Relaxed structures from a DFT study of interstitial B at the Σ9 (221)[1-10] symmetric tilt grain boundary in CsCl-type RuAl

They can include metastable forms and reference structures, such as a clean host or a free molecule. Learned potentials proposed many of the starting structures, and made any amorphous part.

A periodic cell (Al72BRu72), relaxed in r2SCAN with the first 21 atoms held:
145
Lattice="6.328 6.328 0 -6.328 6.328 0 0 0 24.4298" pbc="T T T"
Al 0 2.816 0
Ru -2.109 4.213 0
Ru 2.109 4.213 0
Al -4.219 5.723 0
Al 0 5.723 0
Al 4.219 5.723 0
Al -2.109 9.144 0
Al 2.109 9.144 0
Ru 0 10.541 0
Ru -4.219 7.875 1.265
Ru 0 7.875 1.265
Ru 4.219 7.875 1.265
Al -2.109 6.27 1.67
Al 2.109 6.27 1.67
Al 0 12.598 1.67
Al -2.109 6.27 22.76
Al 2.109 6.27 22.76
Al 0 12.598 22.76
Ru -4.219 7.875 23.165
Ru 0 7.875 23.165
Ru 4.219 7.875 23.165
Ru -4.218 4.899 2.18
Ru -0.002 4.902 2.178
Ru 4.221 4.901 2.178
Al -2.109 3.621 2.641
Al 2.11 3.621 2.627
Al 0.002 9.949 2.642
Ru -0.003 2.115 2.93
Ru -2.103 8.443 2.931
Ru 2.111 8.442 2.925
Al -4.218 6.996 3.66
Al -0.005 7.004 3.681
Al 4.224 7.004 3.68
Ru 2.109 5.639 4.117
Ru -2.11 5.628 4.153
Ru 0.001 11.956 4.152
Al -0.001 4.193 4.623
Al -2.108 10.52 4.623
Al 2.109 10.508 4.63
Ru 2.109 2.799 5.045
Ru -2.114 2.811 5.075
Ru 0.005 9.139 5.076
Al -0.001 1.435 5.541
Al -2.109 7.763 5.541
Al 2.109 7.759 5.536
Ru -4.218 6.311 6.075
Ru -0.009 6.323 6.108
Ru 4.228 6.323 6.107
Al 2.11 4.9 6.508
Al -2.112 4.878 6.648
Al 0.003 11.206 6.647
Ru -0.004 3.505 7.077
Ru -2.105 9.832 7.077
Ru 2.11 9.823 7.107
Al -4.219 8.415 7.504
Al -2.109 2.128 7.562
Al -0.001 8.456 7.562
Ru -0.004 0.688 8.047
Ru -2.107 7.016 8.047
Ru 2.109 6.997 8.023
Al -4.22 5.614 8.496
Al -0.019 5.615 8.574
Al 4.237 5.616 8.574
Ru 2.109 4.208 8.959
Ru -2.098 4.205 9.241
Ru -0.014 10.533 9.238
Al -0.002 2.737 9.526
Al 2.107 9.03 9.549
Al -2.108 9.066 9.526
Ru -4.219 7.749 10.003
Ru -0.012 7.742 10.03
Ru 4.229 7.743 10.03
Al -0.015 0.026 10.539
Al -2.095 6.357 10.539
Al 2.109 6.385 10.477
B 2.103 3.382 10.825
Ru -4.215 4.782 10.938
Ru 0.223 4.729 11.032
Ru 3.995 4.729 11.032
Al -2.056 3.506 11.994
Al -0.055 9.835 11.979
Ru 0.086 2.136 12.204
Al -4.219 6.89 12.217
Al -0.002 6.944 12.223
Al 4.219 6.943 12.222
Ru -2.196 8.463 12.206
Ru 2.108 8.469 12.224
Al 2.109 3.553 13.002
Ru -4.222 4.745 13.492
Ru -0.115 4.822 13.544
Ru 4.334 4.821 13.544
Al 0.026 0.087 13.9
Al -2.137 6.414 13.9
Al 2.109 6.365 13.941
Ru -4.219 7.733 14.43
Ru -0.015 7.765 14.413
Ru 4.233 7.766 14.412
Al 0.03 2.734 14.901
Al 2.109 9.017 14.886
Al -2.14 9.061 14.902
Ru -2.122 4.214 15.175
Ru 0.012 10.542 15.176
Ru 2.11 4.264 15.354
Al -4.218 5.633 15.915
Al -0.002 5.678 15.94
Al 4.22 5.678 15.94
Ru 0.007 0.701 16.4
Ru -2.117 7.029 16.4
Ru 2.109 7.043 16.417
Al -2.102 2.145 16.879
Al 2.109 2.139 16.892
Al -0.008 8.473 16.879
Ru -0.002 3.523 17.339
Ru 2.108 9.846 17.334
Ru -2.109 9.851 17.34
Al -2.109 4.888 17.787
Al -0.001 11.216 17.788
Al 2.109 4.91 17.85
Ru -4.219 6.332 18.34
Ru -0.008 6.342 18.353
Ru 4.227 6.343 18.352
Al 0.002 1.456 18.894
Al -2.111 7.784 18.894
Al 2.109 7.78 18.904
Ru -2.112 2.824 19.357
Ru 2.109 2.819 19.365
Ru 0.002 9.152 19.357
Al 0 4.198 19.803
Al -2.11 10.526 19.803
Al 2.109 10.526 19.801
Ru -2.11 5.64 20.277
Ru 2.109 5.645 20.294
Ru -0.001 11.969 20.278
Al -4.219 7.01 20.759
Al -0.003 7.017 20.764
Al 4.22 7.017 20.764
Ru 0.001 2.121 21.503
Ru -2.112 8.449 21.503
Ru 2.109 8.452 21.508
Al -2.109 3.627 21.79
Al 2.109 3.626 21.793
Al -0.002 9.955 21.789
Ru -4.219 4.907 22.248
Ru -0.001 4.907 22.249
Ru 4.22 4.907 22.249

A periodic cell (Al72BRu72), relaxed in r2SCAN with the first 21 atoms held:
145
Lattice="6.328 6.328 0 -6.328 6.328 0 0 0 24.4298" pbc="T T T"
Al 0 2.816 0
Ru -2.109 4.213 0
Ru 2.109 4.213 0
Al -4.219 5.723 0
Al 0 5.723 0
Al 4.219 5.723 0
Al -2.109 9.144 0
Al 2.109 9.144 0
Ru 0 10.541 0
Ru -4.219 7.875 1.265
Ru 0 7.875 1.265
Ru 4.219 7.875 1.265
Al -2.109 6.27 1.67
Al 2.109 6.27 1.67
Al 0 12.598 1.67
Al -2.109 6.27 22.76
Al 2.109 6.27 22.76
Al 0 12.598 22.76
Ru -4.219 7.875 23.165
Ru 0 7.875 23.165
Ru 4.219 7.875 23.165
Ru -4.215 4.899 2.18
Ru 0.002 4.901 2.181
Ru 4.223 4.902 2.178
Al -2.105 3.619 2.642
Al 2.114 3.621 2.634
Al 0.005 9.95 2.641
Ru 0.005 2.114 2.93
Ru -2.101 8.442 2.928
Ru 2.114 8.442 2.927
Al -4.212 6.999 3.664
Al 0.004 7.003 3.676
Al 4.227 7.002 3.676
Ru 2.114 5.633 4.135
Ru -2.103 5.627 4.151
Ru 0.007 11.958 4.153
Al 0.006 4.185 4.631
Al -2.102 10.519 4.617
Al 2.116 10.507 4.63
Ru -2.105 2.805 5.076
Ru 2.117 2.803 5.06
Ru 0.009 9.138 5.073
Al 0.009 1.436 5.544
Al -2.098 7.762 5.534
Al 2.116 7.757 5.539
Ru -4.206 6.313 6.079
Ru 0.004 6.317 6.097
Ru 4.233 6.319 6.101
Al -2.098 4.861 6.64
Al 2.119 4.885 6.578
Al 0.016 11.202 6.645
Ru 0.013 3.5 7.098
Ru -2.098 9.835 7.066
Ru 2.121 9.817 7.1
Al -4.206 8.433 7.522
Al 0.015 8.45 7.547
Al -2.096 2.123 7.562
Ru 0.018 0.682 8.044
Ru -2.096 6.995 8.028
Ru 2.12 6.993 8.034
Al -4.198 5.604 8.491
Al -0.004 5.63 8.542
Al 4.239 5.622 8.541
Ru 2.106 4.187 9.12
Ru -2.103 4.198 9.246
Ru 0.029 10.539 9.242
Al -2.025 9.041 9.441
Al 0.008 2.709 9.541
Al 2.124 9.018 9.547
Ru -4.186 7.724 9.998
Ru 0.008 7.746 10.02
Ru 4.23 7.731 10.024
Al 0 0.052 10.537
Al -2.079 6.347 10.543
Al 2.108 6.355 10.506
B 2.668 3.224 10.851
Ru -4.223 4.772 10.932
Ru 0.024 4.766 10.975
Ru 4.176 4.761 10.972
Al -2.114 3.503 12.136
Ru 0.044 2.149 12.21
Al -4.249 6.892 12.215
Al -0.007 6.936 12.212
Al 4.212 6.952 12.222
Ru 2.095 8.439 12.213
Ru -2.24 8.506 12.174
Al -0.035 9.829 12.181
Al 2.054 3.544 12.999
Ru -4.227 4.764 13.491
Ru -0.111 4.822 13.513
Ru 4.292 4.831 13.512
Al 0 0.08 13.9
Al -2.144 6.416 13.895
Al 2.092 6.364 13.931
Ru -4.236 7.732 14.423
Ru -0.034 7.781 14.395
Ru 4.216 7.776 14.41
Al 0.011 2.742 14.899
Al 2.094 9.029 14.877
Al -2.157 9.077 14.894
Ru -2.134 4.222 15.18
Ru -0.004 10.547 15.183
Ru 2.095 4.263 15.355
Al -4.233 5.637 15.917
Al -0.019 5.678 15.921
Al 4.212 5.677 15.922
Ru -0.007 0.708 16.397
Ru -2.127 7.037 16.392
Ru 2.095 7.044 16.405
Al -2.116 2.149 16.875
Al 2.098 2.141 16.889
Al -0.018 8.476 16.872
Ru -0.013 3.527 17.339
Ru 2.098 9.847 17.331
Ru -2.119 9.854 17.338
Al -2.12 4.894 17.784
Al 2.1 4.914 17.846
Al -0.01 11.22 17.786
Ru -4.228 6.336 18.339
Ru -0.016 6.344 18.344
Ru 4.216 6.345 18.344
Al -0.008 1.458 18.891
Al -2.119 7.785 18.889
Al 2.101 7.78 18.897
Ru -2.12 2.826 19.355
Ru 2.101 2.82 19.363
Ru -0.005 9.153 19.354
Al -0.007 4.201 19.801
Al -2.116 10.529 19.8
Al 2.101 10.528 19.798
Ru -2.116 5.642 20.276
Ru 2.102 5.646 20.293
Ru -0.007 11.97 20.276
Al -4.225 7.012 20.759
Al -0.009 7.018 20.76
Al 4.214 7.018 20.759
Ru -0.004 2.121 21.501
Ru -2.115 8.449 21.5
Ru 2.104 8.452 21.505
Al -2.113 3.627 21.788
Al 2.105 3.626 21.792
Al -0.005 9.955 21.787
Ru -4.221 4.907 22.247
Ru -0.004 4.907 22.248
Ru 4.217 4.908 22.247

A periodic cell (Al72BRu72), relaxed in r2SCAN with the first 21 atoms held:
145
Lattice="6.328 6.328 0 -6.328 6.328 0 0 0 24.4298" pbc="T T T"
Al 0 2.816 0
Ru -2.109 4.213 0
Ru 2.109 4.213 0
Al -4.219 5.723 0
Al 0 5.723 0
Al 4.219 5.723 0
Al -2.109 9.144 0
Al 2.109 9.144 0
Ru 0 10.541 0
Ru -4.219 7.875 1.265
Ru 0 7.875 1.265
Ru 4.219 7.875 1.265
Al -2.109 6.27 1.67
Al 2.109 6.27 1.67
Al 0 12.598 1.67
Al -2.109 6.27 22.76
Al 2.109 6.27 22.76
Al 0 12.598 22.76
Ru -4.219 7.875 23.165
Ru 0 7.875 23.165
Ru 4.219 7.875 23.165
Ru -4.218 4.906 2.182
Ru 0 4.906 2.183
Ru 4.22 4.906 2.183
Al -2.107 3.626 2.642
Al 2.111 3.623 2.639
Al 0.002 9.953 2.642
Ru 0 2.118 2.933
Ru -2.104 8.446 2.933
Ru 2.112 8.448 2.924
Al -4.217 7.007 3.673
Al 0 7.011 3.675
Al 4.222 7.011 3.674
Ru 2.11 5.637 4.145
Ru -2.108 5.637 4.156
Ru 0 11.965 4.156
Al 0.002 4.194 4.632
Al -2.11 10.522 4.632
Al 2.11 10.526 4.629
Ru -2.109 2.823 5.076
Ru 2.109 2.811 5.071
Ru 0.001 9.151 5.076
Al 0 1.445 5.546
Al -2.109 7.773 5.546
Al 2.11 7.785 5.509
Ru -4.218 6.327 6.097
Ru -0.003 6.332 6.095
Ru 4.222 6.331 6.094
Al 2.11 4.873 6.609
Al -2.106 4.89 6.653
Al -0.001 11.218 6.653
Ru -0.004 3.51 7.098
Ru -2.103 9.838 7.098
Ru 2.11 9.847 7.095
Al -2.102 2.143 7.552
Al 2.11 2.122 7.551
Al -0.006 8.471 7.552
Ru 2.11 7.035 7.965
Ru -0.001 0.698 8.052
Ru -2.108 7.025 8.051
Al -4.219 5.647 8.533
Al -0.008 5.648 8.525
Al 4.228 5.648 8.523
Ru 2.11 4.193 9.124
Ru -2.087 4.214 9.255
Ru -0.023 10.541 9.255
Al 2.109 9.051 9.513
Al 0.008 2.724 9.564
Al -2.118 9.051 9.563
Ru -4.219 7.745 10.035
Ru -0.01 7.772 10.019
Ru 4.229 7.772 10.018
Al 2.109 6.473 10.341
Al -2.076 6.354 10.548
Al 6.295 6.354 10.548
Ru -4.215 4.752 10.942
Ru 0.19 4.8 10.945
Ru 4.034 4.802 10.943
Ru -0.056 2.057 12.216
Al 2.109 3.199 12.223
Al -2.06 3.577 12.209
B 2.111 5.368 12.214
Al -4.22 6.856 12.215
Al 0.084 6.935 12.216
Al 4.132 6.936 12.215
Ru -2.055 8.384 12.215
Ru 2.108 8.471 12.216
Al -0.051 9.907 12.215
Ru -4.22 4.752 13.489
Ru 0.183 4.802 13.488
Ru 4.031 4.802 13.485
Al -2.078 6.356 13.883
Al 6.294 6.354 13.882
Al 2.108 6.472 14.089
Ru -4.22 7.745 14.396
Ru -0.011 7.772 14.413
Ru 4.227 7.772 14.412
Al 0.007 2.723 14.867
Al -2.118 9.052 14.867
Al 2.109 9.052 14.918
Ru -2.087 4.214 15.174
Ru -0.025 10.542 15.175
Ru 2.108 4.193 15.304
Al -4.219 5.645 15.898
Al -0.009 5.648 15.907
Al 4.225 5.648 15.906
Ru -0.001 0.698 16.379
Ru -2.109 7.026 16.38
Ru 2.108 7.036 16.466
Al -2.104 2.144 16.878
Al 2.108 2.123 16.879
Al -0.008 8.472 16.878
Ru -0.006 3.51 17.333
Ru -2.105 9.838 17.333
Ru 2.108 9.847 17.336
Al -2.108 4.89 17.777
Al 2.109 4.873 17.82
Al -0.003 11.218 17.777
Ru -4.219 6.327 18.333
Ru -0.004 6.331 18.336
Ru 4.222 6.331 18.335
Al 0 1.445 18.885
Al -2.11 7.773 18.885
Al 2.109 7.785 18.922
Ru -2.11 2.822 19.353
Ru 2.109 2.81 19.359
Ru 0 9.149 19.354
Al 0 4.193 19.798
Al -2.111 10.521 19.798
Al 2.109 10.526 19.8
Ru -2.11 5.636 20.274
Ru 2.108 5.636 20.284
Ru -0.002 11.964 20.274
Al -4.22 7.006 20.757
Al -0.003 7.011 20.756
Al 4.219 7.011 20.756
Ru -0.003 2.118 21.498
Ru -2.109 8.445 21.498
Ru 2.109 8.448 21.506
Al -2.11 3.625 21.788
Al 2.109 3.623 21.791
Al -0.001 9.953 21.788
Ru -4.219 4.905 22.248
Ru -0.001 4.905 22.247
Ru 4.219 4.905 22.247

A periodic cell (Al72BRu72), relaxed in r2SCAN with the first 21 atoms held:
145
Lattice="6.328 6.328 0 -6.328 6.328 0 0 0 24.4298" pbc="T T T"
Al 0 2.816 0
Ru -2.109 4.213 0
Ru 2.109 4.213 0
Al -4.219 5.723 0
Al 0 5.723 0
Al 4.219 5.723 0
Al -2.109 9.144 0
Al 2.109 9.144 0
Ru 0 10.541 0
Ru -4.219 7.875 1.265
Ru 0 7.875 1.265
Ru 4.219 7.875 1.265
Al -2.109 6.27 1.67
Al 2.109 6.27 1.67
Al 0 12.598 1.67
Al -2.109 6.27 22.76
Al 2.109 6.27 22.76
Al 0 12.598 22.76
Ru -4.219 7.875 23.165
Ru 0 7.875 23.165
Ru 4.219 7.875 23.165
Ru -4.217 4.907 2.181
Ru 0.001 4.906 2.182
Ru 4.218 4.908 2.181
Al -2.109 3.627 2.64
Al 2.112 3.626 2.64
Al 0.001 9.955 2.636
Ru 0.001 2.123 2.923
Ru -2.106 8.449 2.926
Ru 2.11 8.449 2.927
Al -4.216 7.017 3.666
Al 0 7.01 3.67
Al 4.217 7.017 3.666
Ru 0 11.973 4.135
Ru -2.109 5.641 4.152
Ru 2.109 5.641 4.152
Al 0 4.199 4.629
Al -2.11 10.526 4.627
Al 2.109 10.526 4.627
Ru -2.108 2.825 5.073
Ru 2.106 2.824 5.072
Ru -0.001 9.147 5.064
Al 0 1.451 5.526
Al -2.108 7.784 5.536
Al 2.107 7.783 5.536
Ru -4.211 6.342 6.078
Ru 0 6.331 6.09
Ru 4.21 6.342 6.078
Al -2.11 4.887 6.643
Al 2.11 4.887 6.642
Al 0 11.237 6.58
Ru 0 3.516 7.097
Ru -2.111 9.849 7.091
Ru 2.11 9.848 7.091
Al -0.001 8.465 7.537
Al -2.117 2.143 7.551
Al 2.116 2.143 7.551
Ru -0.001 0.713 8.013
Ru -2.102 7.027 8.03
Ru 2.101 7.027 8.031
Al -0.001 5.632 8.514
Al -4.217 5.677 8.49
Al 4.216 5.677 8.49
Ru -0.002 10.589 9.075
Ru -2.097 4.212 9.254
Ru 2.094 4.212 9.254
Al -0.002 2.687 9.545
Al -2.081 9.06 9.529
Al 2.078 9.06 9.529
Ru -0.001 7.731 9.999
Ru -4.205 7.762 10.017
Ru 4.202 7.763 10.018
Al -0.002 0.035 10.489
Al -2.083 6.411 10.53
Al 2.082 6.413 10.53
Ru 0.004 4.745 10.938
Ru -4.106 4.819 10.886
Ru 4.103 4.819 10.886
Al -0.003 9.878 11.428
Ru -0.002 2.137 12.207
Al -4.22 6.941 12.207
Al -0.001 6.89 12.212
Al 4.216 6.941 12.207
Ru -2.026 8.462 12.223
Ru 2.022 8.464 12.225
Al -2.162 3.505 12.442
Al 2.161 3.503 12.457
Ru -4.439 4.727 13.4
Ru 4.439 4.728 13.399
Ru -0.002 4.781 13.491
B -0.001 9.712 13.605
Al -2.125 6.355 13.891
Al 2.123 6.355 13.892
Al 0 0.056 13.952
Ru -4.209 7.742 14.399
Ru -0.002 7.749 14.426
Ru 4.207 7.743 14.399
Al 0 2.703 14.88
Al -2.112 9.065 14.904
Al 2.11 9.064 14.905
Ru -2.123 4.206 15.189
Ru 2.122 4.207 15.192
Ru -0.001 10.537 15.469
Al -4.2 5.616 15.857
Al -0.001 5.615 15.933
Al 4.199 5.616 15.857
Ru -0.001 0.669 16.408
Ru -2.113 7.016 16.384
Ru 2.112 7.016 16.384
Al -2.111 2.129 16.867
Al 2.109 2.128 16.867
Al -0.001 8.416 16.926
Ru -0.001 3.497 17.322
Ru -2.115 9.833 17.353
Ru 2.113 9.833 17.354
Al -2.107 4.878 17.782
Al 2.106 4.878 17.783
Al -0.001 11.227 17.921
Ru -4.211 6.323 18.322
Ru 4.21 6.324 18.323
Ru -0.001 6.311 18.355
Al 0 1.432 18.894
Al -2.111 7.762 18.889
Al 2.109 7.762 18.89
Ru -2.105 2.81 19.354
Ru 2.104 2.81 19.354
Ru -0.001 9.126 19.384
Al -0.001 4.18 19.799
Al -2.111 10.52 19.807
Al 2.109 10.52 19.808
Ru -2.11 5.627 20.277
Ru 2.108 5.627 20.277
Ru -0.001 11.967 20.312
Al -4.215 7.004 20.75
Al -0.002 6.996 20.77
Al 4.212 7.004 20.75
Ru -0.001 2.114 21.503
Ru -2.115 8.443 21.5
Ru 2.113 8.442 21.5
Al -2.11 3.621 21.788
Al 2.108 3.62 21.788
Al -0.001 9.948 21.802
Ru 0 4.898 22.249
Ru -4.217 4.902 22.251
Ru 4.216 4.901 22.251

A slab (Al72BRu72, net moment 3.4 μB), relaxed in r2SCAN with the first 21 atoms held:
145
Lattice="6.328 6.328 0 -6.328 6.328 0 0 0 36.23" pbc="T T F"
Al -2.109 6.254 15.664
Al 2.109 6.254 15.664
Al 0 12.582 15.664
Ru -4.219 7.867 16.067
Ru 0 7.867 16.067
Ru 4.219 7.867 16.067
Ru -2.109 4.2 17.331
Ru 2.109 4.2 17.331
Al -4.219 5.71 17.33
Al 0 5.71 17.33
Al 4.219 5.71 17.33
Ru 0 10.528 17.331
Al 0 2.807 17.37
Al -2.109 9.135 17.37
Al 2.109 9.135 17.37
Ru -4.219 7.859 18.601
Ru 0 7.859 18.601
Ru 4.219 7.859 18.601
Al -2.109 6.256 18.995
Al 2.109 6.256 18.995
Al 0 12.584 18.995
Ru 0.287 4.783 6.296
Ru 3.93 4.781 6.295
B 2.108 3.651 6.443
Ru -4.219 5.001 6.489
Al -2.011 6.382 6.786
Al 6.229 6.382 6.786
Al 2.11 6.329 6.876
Ru -4.219 7.836 7.123
Ru 0.028 7.715 7.25
Ru 4.191 7.715 7.252
Al -0.024 2.798 7.766
Al 2.109 9.034 7.795
Al -2.085 9.125 7.766
Ru -2.179 4.2 8.045
Ru 0.069 10.528 8.046
Ru 2.109 4.19 8.385
Al -0.019 5.592 8.694
Al 4.238 5.591 8.694
Al -4.219 5.698 8.825
Ru -0.023 0.707 9.237
Ru -2.086 7.035 9.237
Ru 2.11 6.995 9.313
Al -2.12 2.124 9.72
Al -4.218 8.4 9.732
Al 0.011 8.452 9.72
Ru -0.009 3.501 10.221
Ru -2.099 9.828 10.221
Ru 2.109 9.838 10.209
Al -2.113 4.892 10.648
Al 0.005 11.22 10.649
Al 2.11 4.895 10.803
Ru -4.218 6.326 11.222
Ru -0.008 6.324 11.18
Ru 4.228 6.324 11.18
Al -0.002 1.428 11.763
Al -2.106 7.756 11.762
Al 2.11 7.763 11.784
Ru -2.112 2.816 12.229
Ru 2.109 2.796 12.246
Ru 0.003 9.144 12.23
Al 0.001 4.192 12.689
Al -2.111 10.52 12.689
Al 2.109 10.515 12.683
Ru -2.11 5.626 13.163
Ru 2.109 5.64 13.198
Ru 0 11.954 13.163
Al -0.006 7.005 13.628
Al 4.225 7.005 13.628
Al -4.219 6.999 13.652
Ru -0.006 2.106 14.393
Ru -2.103 8.434 14.393
Ru 2.11 8.435 14.402
Al -2.108 3.612 14.675
Al 2.11 3.608 14.68
Al 0 9.939 14.675
Ru -4.218 4.893 15.141
Ru -0.001 4.897 15.14
Ru 4.22 4.897 15.14
Ru -4.218 4.891 19.519
Ru 0 4.891 19.519
Ru 4.219 4.891 19.519
Al -2.109 3.608 19.982
Al 2.11 3.608 19.982
Al 0 9.936 19.982
Ru 0 2.098 20.279
Ru -2.11 8.426 20.279
Ru 2.109 8.426 20.279
Al -4.219 6.989 21.03
Al 0 6.989 21.03
Al 4.219 6.989 21.03
Ru -2.109 5.624 21.49
Ru 2.109 5.624 21.49
Ru 0 11.952 21.49
Al 0 4.188 21.976
Al -2.109 10.516 21.976
Al 2.109 10.516 21.976
Ru -2.109 2.798 22.42
Ru 2.11 2.798 22.42
Ru 0 9.126 22.42
Al 0 1.427 22.899
Al -2.109 7.755 22.899
Al 2.11 7.755 22.899
Ru -4.219 6.322 23.477
Ru 0 6.322 23.477
Ru 4.219 6.322 23.477
Al -2.109 4.882 23.955
Al 2.11 4.882 23.955
Al 0.001 11.21 23.955
Ru 0.001 3.507 24.444
Ru -2.108 9.835 24.444
Ru 2.11 9.835 24.444
Al -2.108 2.123 24.914
Al 2.11 2.123 24.914
Al 0.001 8.451 24.914
Ru 0.001 0.68 25.411
Ru -2.108 7.008 25.411
Ru 2.111 7.008 25.411
Al -4.217 5.586 25.973
Al 0.001 5.586 25.973
Al 4.22 5.586 25.973
Ru -2.108 4.217 26.448
Ru 2.11 4.217 26.448
Ru 0.001 10.545 26.448
Al 0.001 2.788 26.904
Al -2.109 9.116 26.904
Al 2.11 9.116 26.904
Ru -4.218 7.711 27.359
Ru 0.001 7.711 27.359
Ru 4.219 7.711 27.359
Al 0.001 0.001 27.902
Al -2.109 6.329 27.902
Al 2.11 6.329 27.902
Ru -4.218 4.895 28.494
Ru 0.001 4.895 28.494
Ru 4.219 4.895 28.494
Al -2.108 3.473 28.871
Al 2.11 3.473 28.871
Al 0.001 9.801 28.871
Ru 0.001 2.109 29.372
Ru -2.108 8.437 29.372
Ru 2.111 8.437 29.372
Al -4.218 7.091 29.735
Al 0.001 7.091 29.735
Al 4.219 7.091 29.735
